Relaxed surfaces of Al2CdTiAs4 (I-4)

Miller indices refer to the conventional cell with roughly a = 5.8 Å, c = 11.6 Å. A slab's termination, or an adsorbate's site, needn't be the most stable one. Unless it was free, the lattice is the bulk crystal's, which may come from another functional.

A (001) slab (12 Al, 24 As, 6 Cd and 6 Ti atoms), relaxed in r2SCAN with the first 20 atoms held:
48
Lattice="5.851 0 0 0 11.7021 0 0 0 31.7747" pbc="T T F"
Al 2.926 0 13.042
Cd 0 2.926 13.042
Al 2.926 5.851 13.042
Cd 0 8.777 13.042
As 4.301 1.373 14.536
As 1.55 4.478 14.536
As 4.301 7.224 14.536
As 1.55 10.329 14.536
Al 0 0 15.887
Ti 2.926 2.926 15.887
Al 0 5.851 15.887
Ti 2.926 8.777 15.887
As 1.373 1.55 17.239
As 4.478 4.301 17.239
As 1.373 7.401 17.239
As 4.478 10.152 17.239
Cd 2.926 0 18.733
Al 0 2.926 18.733
Cd 2.926 5.851 18.733
Al 0 8.777 18.733
As 1.248 10.081 8.511
As 4.463 7.295 8.627
As 1.17 4.144 8.796
As 4.883 1.976 8.963
Cd 3.069 0.113 9.189
Al 2.88 8.627 9.914
Al 5.803 8.699 10.038
Ti 0.027 0.075 10.082
Al 2.922 3.128 10.138
Ti 5.792 5.722 10.055
As 1.509 7.21 11.433
As 4.268 10.258 11.395
As 1.618 1.392 11.507
As 4.295 4.493 11.623
As 4.462 1.573 20.159
As 1.34 10.135 20.256
As 1.402 4.287 20.373
As 4.493 7.423 20.377
Al 3.039 5.758 21.64
Ti 5.761 0.039 21.655
Al 2.884 2.625 21.708
Al 2.952 8.974 21.735
Ti 0.067 5.855 21.809
As 4.5 4.25 22.839
Cd 0.082 8.956 22.844
As 1.46 1.203 22.994
As 4.044 10.635 23.155
As 1.803 7.07 23.262

A (100) slab (8 Al, 16 As, 4 Cd and 4 Ti atoms), relaxed in r2SCAN:
32
Lattice="5.851 0 0 0 11.3831 0 0 0 26.2269" pbc="T T F"
As 0.912 7.65 7.433
As 4.928 9.362 7.368
Al 2.937 8.481 8.672
Cd 3.872 3.978 8.801
Ti 0.03 5.981 9.046
Al 5.583 10.804 9.203
As 4.418 1.392 10.032
As 1.413 4.24 10.176
As 1.76 10.017 10.223
As 4.017 6.931 10.266
Al 0.004 2.747 11.545
Cd 0.022 8.393 11.576
Ti 3.101 0.056 11.676
Al 2.773 5.501 11.803
As 1.414 1.307 12.943
As 4.455 4.19 13.034
As 4.322 9.882 13.193
As 1.512 6.998 13.284
Al 0.152 11.193 14.424
Ti 5.675 5.747 14.551
Cd 2.904 2.701 14.651
Al 2.922 8.439 14.682
As 4.759 1.239 15.961
As 1.166 4.326 16.003
As 1.512 9.932 16.051
As 4.358 7.083 16.194
Al 3.194 5.113 17.024
Ti 2.895 0.29 17.181
Cd 4.905 9.669 17.426
Al 5.84 2.789 17.555
As 2.013 1.959 18.794
As 3.848 3.67 18.859

A (001) slab (12 Al, 24 As, 6 Cd and 6 Ti atoms), relaxed in r2SCAN with the first 16 atoms held:
48
Lattice="8.2746 0 0 0 8.2746 0 0 0 30.2802" pbc="T T F"
As 6.205 0.125 13.042
As 6.207 4.012 13.042
As 2.067 4.262 13.042
As 2.07 8.15 13.042
Ti 0 0 14.393
Al 4.137 0 14.393
Al 0 4.137 14.393
Ti 4.137 4.137 14.393
As 0.125 2.07 15.744
As 4.012 2.067 15.744
As 4.262 6.207 15.744
As 8.15 6.205 15.744
Al 2.069 2.069 17.239
Cd 6.206 2.069 17.239
Cd 2.069 6.206 17.239
Al 6.206 6.206 17.239
As 2.074 0.848 7.431
As 2.063 3.289 7.432
As 6.211 4.986 7.432
As 6.201 7.426 7.431
Ti 4.137 0 8.634
Ti 0 4.137 8.635
Al 0 0 8.662
Al 4.137 4.137 8.662
As 4.337 2.056 10.028
As 8.075 2.08 10.029
As 0.2 6.194 10.029
As 3.938 6.218 10.028
Cd 2.069 2.07 11.449
Cd 6.206 6.205 11.449
Al 6.206 2.069 11.568
Al 2.069 6.205 11.568
As 2.078 0.123 18.723
As 6.197 8.152 18.723
As 2.063 4.011 18.783
As 6.212 4.264 18.783
Al 0 0 19.998
Ti 4.137 0 20.059
Ti 0 4.137 20.15
Al 4.137 4.137 20.124
As 4.164 1.99 21.525
As 8.175 1.956 21.461
As 0.1 6.319 21.461
As 4.111 6.285 21.525
Al 6.201 2.751 22.524
Al 2.074 5.523 22.524
Cd 2.003 2.961 22.666
Cd 6.272 5.313 22.666

A (121) slab (10 Al, 20 As, 5 Cd and 5 Ti atoms), relaxed in r2SCAN with the first 14 atoms held:
40
Lattice="7.0364 0 0 0.2616 10.8587 0 0 0 27.0785" pbc="T T F"
As 2.557 8.482 11.394
Al 3.518 2.365 11.813
As 1.167 1.724 12.078
Ti 2.433 6.247 12.45
As 7.159 5.481 12.901
Cd 1.347 10.129 13.088
As 5.885 9.301 13.428
Al 7.036 3.153 13.725
As 4.728 2.294 13.944
Al 5.951 7.035 14.363
As 3.599 6.394 14.628
Ti 4.604 0.059 15
As 2.555 10.152 15.451
Cd 3.518 3.941 15.638
As 2.533 6.838 7.66
As 0.82 10.667 8.239
As 6.662 3.821 8.47
Ti 4.586 5.794 8.585
Cd 2.869 0.488 8.887
Al 1.673 5.08 9.038
Al 1.293 8.357 9.207
As 5.911 7.726 9.448
Ti 7.024 1.647 9.779
As 4.816 0.737 10.445
As 3.427 4.654 10.737
Cd 6.22 5.273 10.66
Al 4.9 9.187 11.174
As 1.058 3.009 15.853
Al 2.462 7.814 16.358
As 0.174 6.898 16.49
Al 1.131 0.875 17.007
As 5.795 0.06 17.219
Ti 0.294 4.612 17.501
Cd 5.504 8.349 17.841
As 5.02 3.949 17.949
Al 4.265 1.694 18.164
Al 3.286 5.396 18.729
As 3.166 7.775 18.721
As 2.115 1.484 19.231
As 1.556 3.901 19.54

A (114) slab (10 Al, 20 As, 5 Cd and 5 Ti atoms), relaxed in r2SCAN with the first 16 atoms held:
40
Lattice="8.2746 0 0 4.1373 10.0431 0 0 0 25.2629" pbc="T T F"
As 2.067 0.686 10.737
As 6.207 0.479 10.879
Al 2.069 3.134 10.867
Cd 6.206 3.134 10.867
Ti 4.137 6.451 12.039
Al 8.275 6.451 12.039
As 4.012 3.98 12.099
As 8.4 3.982 12.098
As 10.342 7.32 13.082
As 6.207 7.114 13.224
Cd 6.206 9.768 13.212
Al 10.343 9.768 13.212
As 4.262 0.573 14.442
As 8.15 0.571 14.444
Al 4.137 3.042 14.384
Ti 8.275 3.042 14.384
As 7.748 0.49 7.415
As 5.129 0.46 7.469
As 6.464 3.853 8.236
Al 4.375 2.605 8.303
As 2.109 3.529 8.324
Cd 10.302 6.014 8.921
Ti 8.347 2.189 9.034
Al 6.279 6.047 9.144
As 4.24 7.192 9.647
Ti 8.325 9.829 9.601
As 8.214 7.3 9.707
Al 4.109 9.623 9.711
As 6.201 4.001 15.33
As 2.044 3.665 15.549
Al 6.152 6.496 15.689
Cd 10.508 6.631 15.697
Al 1.921 1.259 15.864
As 8.201 7.162 16.736
Ti 8.378 9.513 16.867
Cd 6.335 2.079 17.021
As 4.307 6.746 17.175
Al 4.176 9.115 17.282
As 2.137 0.219 17.962
As 10.384 9.968 18.289

A (103) slab (16 Al, 32 As, 8 Cd and 8 Ti atoms), relaxed in r2SCAN with the first 22 atoms held:
64
Lattice="5.851 0 0 0 20.921 0 0 0 27.4342" pbc="T T F"
As 4.478 5.628 11.715
As 1.552 16.089 11.715
Cd 2.926 7.742 12.125
Cd 0 18.202 12.125
As 4.476 9.857 12.535
As 1.55 20.318 12.535
Al 0 1.284 12.921
Al 2.926 11.745 12.921
As 1.373 3.32 13.211
As 4.299 13.781 13.211
Al 0 5.287 13.717
Al 2.926 15.748 13.717
As 1.375 7.253 14.224
As 4.301 17.713 14.224
Ti 0 9.29 14.513
Ti 2.926 19.751 14.513
As 4.478 0.719 14.899
As 1.552 11.179 14.899
Cd 2.926 2.833 15.309
Cd 0 13.293 15.309
As 4.476 4.948 15.718
As 1.55 15.409 15.718
As 4.487 6.637 7.773
As 1.426 16.917 7.908
Ti 3.167 8.634 8.091
As 1.93 20.671 8.238
As 4.658 10.437 8.427
Cd 0.302 1.387 9.234
As 4.84 14.849 9.249
As 1.51 4.13 9.351
Cd 3.499 12.611 9.425
Ti 0.988 18.666 9.393
Al 2.972 6.049 9.538
Al 0.055 6.079 9.705
Al 3.057 16.485 9.693
As 1.477 8.139 9.904
As 4.355 18.625 9.974
Al 0.009 10.166 10.507
Al 3.017 20.637 10.468
As 4.323 1.708 11.017
As 1.432 12.093 10.979
Ti 2.898 3.703 11.334
Ti 0.036 14.167 11.308
Al 2.946 6.779 16.095
Al 5.826 17.377 16.097
As 4.391 8.785 16.45
As 1.302 19.427 16.399
Al 2.951 10.731 16.948
Al 5.743 0.474 17.031
As 1.224 2.485 17.351
As 4.473 12.768 17.581
Ti 3.039 14.846 17.701
Ti 5.752 4.579 17.79
Al 0.056 15.025 17.899
As 4.384 16.879 18.079
As 1.892 6.009 18.179
Cd 0.538 8.381 18.194
Cd 3.184 19.487 18.176
Al 3.276 2.385 18.617
Al 0.733 12.283 18.778
As 4.588 0.419 19.199
As 1.972 10.316 19.151
As 3.79 4.668 19.362
As 1.597 14.392 19.626

A (102) slab (12 Al, 24 As, 6 Cd and 6 Ti atoms), relaxed in r2SCAN with the first 16 atoms held:
48
Lattice="5.851 0 0 0 16.3253 0 0 0 25.1254" pbc="T T F"
As 1.373 14.185 11.43
Ti 0 3.969 11.542
Cd 0 8.05 11.542
As 1.55 10.204 11.531
Al 0 12.131 11.542
Al 0 16.213 11.542
As 1.552 5.897 11.552
As 1.375 1.914 11.656
As 4.299 3.925 13.47
Al 2.926 1.872 13.582
Al 2.926 5.953 13.582
Ti 2.926 10.034 13.582
As 4.478 11.962 13.592
Cd 2.926 14.115 13.582
As 4.476 16.27 13.571
As 4.301 7.979 13.696
As 1.426 2.058 6.992
As 1.792 14.462 7.336
As 1.506 6.063 7.499
Ti 0.09 8.03 7.494
As 1.433 9.96 7.522
Al 0.483 0.078 7.96
Al 0.382 3.958 7.97
Cd 0.419 12.365 8.01
Cd 2.763 1.984 9.316
As 4.333 8.1 9.354
As 4.406 4.081 9.543
Al 2.95 6.082 9.497
Al 2.909 10.085 9.476
Ti 2.952 14.27 9.467
As 4.459 16.244 9.51
As 4.236 12.145 9.626
As 1.33 9.991 15.48
As 1.484 1.778 15.583
As 1.569 5.989 15.623
Al 0.017 7.905 15.627
Ti 0.032 16.11 15.628
Cd 5.75 3.947 15.731
Al 5.769 12.007 15.737
As 1.352 14.032 15.755
Al 3.328 1.787 17.108
Al 3.399 13.997 17.062
Cd 3.332 9.951 17.196
Ti 2.948 5.901 17.68
As 4.564 7.637 17.691
As 4.521 16.094 17.676
As 4.202 3.854 17.919
As 4.611 12.103 17.877

A (101) slab (12 Al, 24 As, 6 Cd and 6 Ti atoms), relaxed in r2SCAN with the first 22 atoms held:
48
Lattice="7.0364 0 0 -2.1711 10.6427 0 0 0 30.3115" pbc="T T F"
Al 4.604 1.112 11.95
Al 0 6.433 11.95
As 2.295 0.463 12.554
As 4.728 5.784 12.554
Cd 1.086 2.72 13.251
Cd 3.518 8.042 13.251
As 5.623 2.156 13.947
As 1.019 7.478 13.947
Ti 4.604 4.329 14.552
Ti 0 9.65 14.552
As 2.294 3.873 15.315
As 4.726 9.194 15.315
Al 5.689 0.616 15.853
Al 1.086 5.937 15.853
As 3.338 0.181 16.393
As 5.77 5.502 16.393
Al 2.171 2.224 17.154
Al 4.604 7.546 17.154
As -0.138 1.575 17.758
As 2.295 6.896 17.758
Cd 5.689 3.833 18.455
Cd 1.086 9.154 18.455
As 2.54 9.467 7.201
Cd 4.965 8.82 8.2
Cd 3.83 0.848 8.535
As 1.139 0.871 8.711
As 3.512 6.357 8.688
Ti 2.342 8.359 9.339
As -0.046 7.862 9.935
As 4.826 2.739 10.084
Ti 0.137 2.064 10.553
Al 3.543 4.856 10.576
Al -0.95 9.963 10.687
As 1.152 4.308 11.091
As 3.649 9.746 11.191
As -1.389 8.536 19.111
As 3.139 3.051 19.354
Ti 2.282 5.411 19.782
Ti -0.025 0.122 19.859
Al 0.68 2.764 20.302
As -0.033 5.088 20.523
As 2.589 10.115 20.538
Al 2.985 1.013 20.733
Al -1.456 7.188 21.147
Al 1.812 8.174 21.748
As 3.352 6.326 21.787
As 1.242 0.138 22.065
As -0.286 8.484 22.897

A (211) slab (20 Al, 40 As, 10 Cd and 10 Ti atoms), relaxed in r2SCAN with the first 30 atoms held:
80
Lattice="10.8619 0 0 0.3389 14.0688 0 0 0 27.4508" pbc="T T F"
Cd 5.431 1.217 11.438
Cd 5.6 8.251 11.438
As 0.757 0.106 11.626
As 0.926 7.14 11.626
Al 1.576 2.395 12.076
Al 1.745 9.43 12.076
As 7.885 1.239 12.45
As 8.054 8.273 12.45
Al 8.583 3.574 12.713
Al 8.752 10.609 12.713
As 3.811 2.464 13.131
As 3.981 9.499 13.131
Ti 4.728 4.753 13.351
Ti 4.897 11.787 13.351
As 10.847 3.454 13.646
As 11.016 10.488 13.646
Cd 0.873 5.932 13.988
Cd 1.042 12.966 13.988
As 7.06 4.821 14.176
As 7.23 11.855 14.176
Al 7.71 0.076 14.626
Al 7.88 7.11 14.626
As 3.327 5.954 15
As 3.496 12.988 15
Al 3.855 1.255 15.264
Al 4.025 8.289 15.264
As 9.945 0.145 15.682
As 10.115 7.179 15.682
Ti 10.862 2.433 15.901
Ti 11.031 9.468 15.901
As 5.623 10.391 7.711
As 5.477 6.493 7.84
As 2.501 0.015 7.933
As 3.091 7.054 7.871
As 8.871 0.628 8.522
As 9.136 7.837 8.583
Cd 0.418 1.465 8.685
Al 6.78 8.397 8.719
As 5.469 2.584 9.023
Ti 4.118 9.01 9.086
Cd 10.359 9.957 9.445
Ti 3.248 1.623 9.559
Al 7.781 2.397 9.678
Al 5.891 4.926 9.735
As 2.04 10.423 9.824
As 1.661 3.529 9.872
Al 6.243 11.253 9.861
Al 2.361 5.947 9.987
Al 2.547 12.82 10.046
As 8.326 4.639 10.464
As 8.602 11.658 10.504
Ti 9.392 6.917 10.801
Ti 9.566 13.946 10.797
As 4.803 12.834 11.094
As 4.375 5.915 11.335
Cd 6.191 3.504 16.216
As 6.158 0.928 16.258
As 6.372 7.92 16.385
As 2.319 2.522 16.676
As 2.56 9.684 16.673
Cd 6.979 11.141 16.72
As 9.151 3.85 16.99
Al 3.08 4.785 17.264
Al 8.499 1.511 17.429
As 9.601 10.678 17.41
Al 3.283 12.002 17.36
Al 8.538 8.499 17.55
Ti 7.378 5.727 17.607
Al 10.296 5.878 17.96
Al 10.44 13.032 18
Cd 2.067 7.88 18.376
As 5.284 4.454 18.487
As 5.403 12.011 18.56
Ti 6.114 0.154 18.686
Cd 2.762 0.938 18.81
As 1.735 12.809 19.022
As 1.561 5.531 19.065
As 8.479 0.171 19.388
As 8.558 6.924 19.397
As 4.987 2.191 19.571

A (213) slab (10 Al, 20 As, 5 Cd and 5 Ti atoms), relaxed in r2SCAN with the first 15 atoms held:
40
Lattice="7.0364 0 0 2.4327 12.8552 0 0 0 25.0633" pbc="T T F"
Al 1.086 1.126 10.581
As 4.726 11.876 10.925
Al 4.604 3.123 11.12
As 5.77 0.947 11.251
Cd 1.086 5.121 11.658
As 2.295 2.774 11.935
Ti 4.604 7.118 12.197
As 5.623 4.886 12.523
Al 8.122 9.115 12.735
As 2.294 7.01 13.079
Al 4.604 11.113 13.274
As 5.77 8.936 13.405
Cd 5.689 0.255 13.812
As 2.295 10.764 14.089
Ti 2.171 2.252 14.351
As 7.17 12.01 7.678
Cd 3.51 1.331 8.092
As 0.928 1.793 8.16
As 4.741 3.647 8.629
As 1.128 5.547 8.823
Al 3.494 5.57 9.189
Ti 7.036 3.389 9.562
Al 7.103 7.499 9.687
As 4.703 7.568 9.69
Cd 3.546 9.895 9.878
Ti 7.082 11.856 9.973
As 8.073 9.574 10.306
As 5.572 12.783 14.848
Al 5.637 4.411 15.044
As 6.928 2.206 15.175
As 3.283 4.013 15.479
Al 2.015 6.158 15.51
Al 0.788 0.108 15.931
Cd 5.739 8.045 16.126
As 6.904 5.756 16.502
Ti 2.171 10.025 16.579
As 3.171 7.894 16.742
Al 5.508 11.312 16.925
As 7.054 9.771 17.694
As 3.377 11.764 17.953

A (123) slab (10 Al, 20 As, 5 Cd and 5 Ti atoms), relaxed in r2SCAN with the first 15 atoms held:
40
Lattice="7.0364 0 0 -2.4327 12.8552 0 0 0 25.0626" pbc="T T F"
Al -0.262 6.608 10.712
As 2.048 2.264 10.972
Cd 3.257 4.611 11.25
As 5.608 0.435 11.658
Ti -0.262 2.614 11.789
As -0.386 11.366 11.986
Al 3.257 0.616 12.327
As 3.323 9.245 12.539
Al 4.342 11.474 12.866
As -0.384 7.13 13.126
Cd 0.824 9.477 13.404
As 3.176 5.3 13.812
Ti 4.342 7.479 13.943
As -0.386 3.377 14.14
Al 0.824 5.482 14.481
As 0.113 2.686 7.205
As 3.148 3.137 7.53
As -1.174 11.92 7.933
Al 1.811 1.302 8.445
Al 5.292 3.234 8.47
As 1.993 10.068 8.718
Ti 1.304 3.992 9.007
Cd 3.651 11.955 9.305
As -1.477 8.276 9.438
Ti -0.216 10.391 9.586
As 1.974 6.334 9.686
Al 3.209 8.481 10.049
As 5.821 4.4 10.496
Ti 2.05 11.832 14.298
As 3.48 1.193 14.766
Cd 0.927 1.334 15.018
Al 4.237 3.517 15.088
As 4.272 11.951 15.389
Al -1.404 10.036 15.759
As 0.979 10.221 16.076
Al 2.044 8.051 16.348
As 4.476 8.039 16.402
As 1.228 5.824 16.926
Cd 5.516 5.632 17.205
As 3.309 4.184 17.368
